Relaxed point defects in Ag4In (Pnma)

Each is one defect in a periodic cell, named by the atoms that it adds and removes. Nearby atoms may have rearranged, and its site needn't be the most stable one. Unless it was free, the lattice is the bulk crystal's, which may come from another functional.

One Ag vacancy (Ag63In16), relaxed in r2SCAN:
79
Lattice="10.3356 0 0 -5.1678 -9.584 0 0 0 -14.7289" pbc="T T T"
Ag 3.419 -8.387 -14.726
Ag 1.713 -6.006 -14.658
Ag 6.879 -5.983 -14.671
Ag 1.712 -1.206 -14.671
Ag 6.881 -1.184 -14.658
Ag -4.321 -8.387 -13.329
Ag -0.865 -6.026 -13.265
Ag 4.31 -6.002 -13.264
Ag 0.817 -3.612 -13.304
Ag 5.985 -3.578 -13.304
Ag 4.303 -1.164 -13.265
Ag 9.478 -1.188 -13.264
Ag 0.852 -8.387 -13.218
In -1.78 -3.597 -11.893
In 3.388 -3.593 -11.893
In -1.955 -8.387 -11.758
Ag 1.718 -6.01 -11.77
Ag 6.833 -5.997 -11.779
Ag 1.665 -1.193 -11.779
Ag 6.886 -1.18 -11.77
In 3.66 -8.387 -11.732
In 0.828 -8.387 -10.256
Ag -0.897 -5.992 -10.337
Ag 4.312 -6.002 -10.305
Ag 4.271 -1.197 -10.337
Ag 9.48 -1.187 -10.305
In 0.806 -3.593 -10.225
In 5.973 -3.596 -10.225
Ag -1.775 -8.387 -8.86
Ag 6.884 -6.014 -8.874
Ag 1.716 -1.176 -8.874
Ag 3.431 -8.387 -8.838
Ag 1.719 -5.992 -8.827
Ag -1.765 -3.597 -8.804
Ag 3.403 -3.593 -8.804
Ag 6.887 -1.197 -8.827
In -4.324 -8.387 -7.506
Ag -0.875 -5.999 -7.441
Ag 4.291 -5.991 -7.434
Ag 4.293 -1.19 -7.441
Ag 9.459 -1.199 -7.434
Ag 0.839 -8.387 -7.341
Ag 0.839 -3.6 -7.325
Ag 6.007 -3.589 -7.325
Ag 6.898 -5.986 -5.96
Ag 1.73 -1.203 -5.96
Ag -1.754 -8.387 -5.933
Ag 3.385 -8.387 -5.927
Ag 1.733 -5.991 -5.945
Ag -1.756 -3.592 -5.933
Ag 3.411 -3.598 -5.933
Ag 6.901 -1.198 -5.945
In -0.84 -5.986 -4.54
In 4.32 -5.989 -4.518
In 4.327 -1.204 -4.54
In 9.488 -1.201 -4.518
Ag -4.321 -8.387 -4.44
Ag 0.842 -8.387 -4.415
Ag 0.855 -3.591 -4.412
Ag 6.023 -3.598 -4.412
Ag -1.731 -3.593 -2.953
Ag 3.436 -3.597 -2.953
Ag -1.728 -8.387 -2.943
Ag 3.429 -8.387 -2.944
In 1.738 -5.995 -2.829
In 6.915 -5.994 -2.839
In 1.747 -1.196 -2.839
In 6.906 -1.195 -2.829
Ag -4.341 -8.387 -1.457
Ag 0.825 -8.387 -1.408
Ag -0.856 -5.993 -1.415
Ag 4.314 -5.999 -1.411
Ag 0.826 -3.597 -1.44
Ag 5.994 -3.593 -1.44
Ag 4.312 -1.197 -1.415
Ag 9.482 -1.19 -1.411
Ag -1.726 -8.387 -0.007
Ag -1.742 -3.593 -0.043
Ag 3.426 -3.597 -0.043

One In vacancy (Ag64In15), relaxed in r2SCAN:
79
Lattice="10.3356 0 0 -5.1678 -9.584 0 0 0 -14.7289" pbc="T T T"
Ag 3.427 -8.386 -14.724
Ag 1.73 -6.005 -14.659
Ag 6.898 -5.982 -14.67
Ag 1.73 -1.206 -14.67
Ag 6.898 -1.183 -14.659
Ag -4.309 -8.386 -13.324
Ag -0.851 -6.027 -13.261
Ag 4.323 -5.999 -13.261
Ag 0.83 -3.615 -13.3
Ag 5.998 -3.573 -13.3
Ag 4.317 -1.161 -13.261
Ag 9.491 -1.189 -13.261
Ag 0.853 -8.386 -13.22
In -1.764 -3.597 -11.885
In 3.404 -3.591 -11.885
Ag 1.734 -6.016 -11.763
Ag 6.845 -5.994 -11.773
Ag 1.678 -1.194 -11.773
Ag 6.901 -1.172 -11.763
In -1.95 -8.386 -11.746
In 3.678 -8.386 -11.729
Ag -0.888 -6.001 -10.332
Ag 4.335 -6.006 -10.297
Ag 4.28 -1.187 -10.332
Ag 9.503 -1.182 -10.297
In 0.845 -8.386 -10.246
In 0.824 -3.594 -10.22
In 5.991 -3.594 -10.22
Ag 6.888 -6.043 -8.859
Ag 1.72 -1.145 -8.859
Ag -1.79 -8.386 -8.827
Ag 3.494 -8.386 -8.832
Ag 1.747 -5.998 -8.821
Ag -1.751 -3.599 -8.797
Ag 3.416 -3.589 -8.797
Ag 6.914 -1.19 -8.821
Ag -4.324 -8.386 -7.412
Ag -0.864 -6.004 -7.441
Ag 4.327 -5.999 -7.432
Ag 4.303 -1.184 -7.441
Ag 9.495 -1.189 -7.432
Ag 0.865 -8.386 -7.344
Ag 0.853 -3.601 -7.325
Ag 6.021 -3.587 -7.325
Ag -1.763 -8.386 -5.952
Ag 6.91 -5.999 -5.979
Ag 1.742 -1.189 -5.979
Ag 3.427 -8.386 -5.942
Ag 1.751 -5.996 -5.945
Ag -1.743 -3.593 -5.93
Ag 3.425 -3.595 -5.93
Ag 6.919 -1.192 -5.945
In -0.829 -5.995 -4.541
In 4.344 -5.993 -4.528
In 4.338 -1.193 -4.541
In 9.512 -1.195 -4.528
Ag -4.31 -8.386 -4.432
Ag 0.858 -8.386 -4.422
Ag 0.871 -3.593 -4.411
Ag 6.038 -3.595 -4.411
Ag -1.721 -8.386 -2.955
Ag -1.713 -3.593 -2.96
Ag 3.455 -3.595 -2.96
Ag 3.437 -8.386 -2.945
In 1.757 -5.993 -2.834
In 6.932 -5.996 -2.845
In 1.764 -1.192 -2.845
In 6.925 -1.195 -2.834
Ag -4.337 -8.386 -1.451
Ag 0.83 -8.386 -1.414
Ag -0.837 -5.992 -1.414
Ag 4.33 -5.999 -1.413
Ag 0.842 -3.594 -1.442
Ag 6.01 -3.594 -1.442
Ag 4.33 -1.196 -1.414
Ag 9.498 -1.189 -1.413
Ag -1.717 -8.386 -0.008
Ag -1.727 -3.592 -0.043
Ag 3.441 -3.596 -0.043
